Relaxed structures: Pm-3m NdCd(100) on P4/nmm SrTiN2(001)

1 cell of NdCd(100) on 1 of SrTiN2(001), with [001] along [100]; the film is strained by +1.4% and +1.4% in the plane and −3.0% along its normal. The learned potential PET-MAD placed the film on the substrate, for up to three pairs of terminations. DFT then relaxed up to 6 Å on each side of the interface, with the rest of the substrate held and the rest of the film rigid, and the same atoms of each slab alone.

The interface (4 Cd, 12 N, 4 Nd, 6 Sr and 6 Ti atoms), relaxed in r2SCAN+rVV10:
32
Lattice="3.877 0 0 0 3.877 0 0 0 50.4" pbc="T T F"
Sr 0.007 1.942 6.885
N 1.942 0 7.042
Ti 1.94 0.003 8.857
N 3.875 0.002 9.517
N 1.935 1.941 9.519
Ti 0 1.94 10.175
N 0 1.939 12.003
Sr 1.939 0 12.11
Sr 0 1.939 14.6
N 1.939 0 14.706
Ti 1.939 0 16.534
N 0 0 17.201
N 1.939 1.939 17.201
Ti 0 1.939 17.867
N 0 1.939 19.695
Sr 1.939 0 19.802
Sr 0 1.939 22.292
N 1.939 0 22.398
Ti 1.94 0 24.226
N 1.94 1.938 24.908
N 0.001 3.877 24.908
Ti 0.002 1.938 25.539
N 0.003 1.938 27.408
Sr 1.942 3.876 27.372
Nd 0.005 1.937 29.853
Cd 1.946 3.875 31.599
Nd 0.008 1.936 33.639
Cd 1.948 3.874 35.598
Nd 0.009 1.935 37.452
Cd 1.953 3.874 39.431
Nd 0.011 1.928 41.417
Cd 1.952 3.865 43.274

The strained slab of Pm-3m NdCd(100) alone (4 Cd and 4 Nd atoms), relaxed in r2SCAN+rVV10:
8
Lattice="3.877 0 0 0 3.877 0 0 0 26.88" pbc="T T F"
Nd 0.015 1.933 6.882
Cd 1.953 3.871 8.566
Nd 0.014 1.934 10.585
Cd 1.953 3.873 12.497
Nd 0.014 1.934 14.351
Cd 1.958 3.873 16.329
Nd 0.016 1.927 18.316
Cd 1.957 3.864 20.172

The interface (4 Cd, 12 N, 4 Nd, 6 Sr and 6 Ti atoms), relaxed in r2SCAN+rVV10:
32
Lattice="3.877 0 0 0 3.877 0 0 0 50.4" pbc="T T F"
Sr 0.007 1.942 6.97
N 1.942 0 7.127
Ti 1.94 0.003 8.942
N 3.875 0.002 9.602
N 1.935 1.941 9.604
Ti 0 1.94 10.26
N 0 1.939 12.088
Sr 1.939 0 12.195
Sr 0 1.939 14.684
N 1.939 0 14.791
Ti 1.939 0 16.619
N 0 0 17.286
N 1.939 1.939 17.286
Ti 0 1.939 17.952
N 0 1.939 19.78
Sr 1.939 0 19.887
Sr 0 1.939 22.377
N 1.939 0 22.483
Ti 1.939 0.002 24.309
N 0.001 0.002 24.968
N 1.939 1.94 24.967
Ti 0.001 1.941 25.637
N 0.001 1.942 27.453
Sr 1.942 0.004 27.641
Cd 0.003 1.944 29.832
Nd 1.94 0.006 31.847
Cd 0.001 1.946 33.807
Nd 1.939 0.009 35.669
Cd 0 1.947 37.524
Nd 1.936 0.008 39.479
Cd 0.001 1.943 41.521
Nd 1.938 0.001 43.29

The strained slab of Pm-3m NdCd(100) alone (4 Cd and 4 Nd atoms), relaxed in r2SCAN+rVV10:
8
Lattice="3.877 0 0 0 3.877 0 0 0 26.88" pbc="T T F"
Cd 0.002 1.943 6.86
Nd 1.94 0.005 8.679
Cd 3.876 1.946 10.636
Nd 1.936 0.009 12.54
Cd 3.874 1.947 14.395
Nd 1.933 0.008 16.35
Cd 3.875 1.942 18.392
Nd 1.935 0.001 20.16
